Relaxed surfaces of Ti2Cr2C3 (R-3m)

Miller indices refer to the conventional cell with roughly a = 3.0 Å, c = 27.4 Å. A slab's termination, or an adsorbate's site, needn't be the most stable one. Unless it was free, the lattice is the bulk crystal's, which may come from another functional.

A (0001) slab (6 C, 4 Cr and 4 Ti atoms), relaxed in PBEsol:
14
Lattice="2.9341 0 0 -1.4671 2.541 0 0 0 31.0036" pbc="T T F"
Cr 0 1.694 7.393
C 1.467 0.847 8.295
Ti 0 0 9.685
C 0 1.694 10.904
Ti 1.467 0.847 12.143
C 0 0 13.486
Cr 0 1.694 14.451
Cr 1.467 0.847 16.553
C 0 0 17.518
Ti 0 1.694 18.86
C 1.467 0.847 20.1
Ti 0 0 21.318
C 0 1.694 22.709
Cr 1.467 0.847 23.61
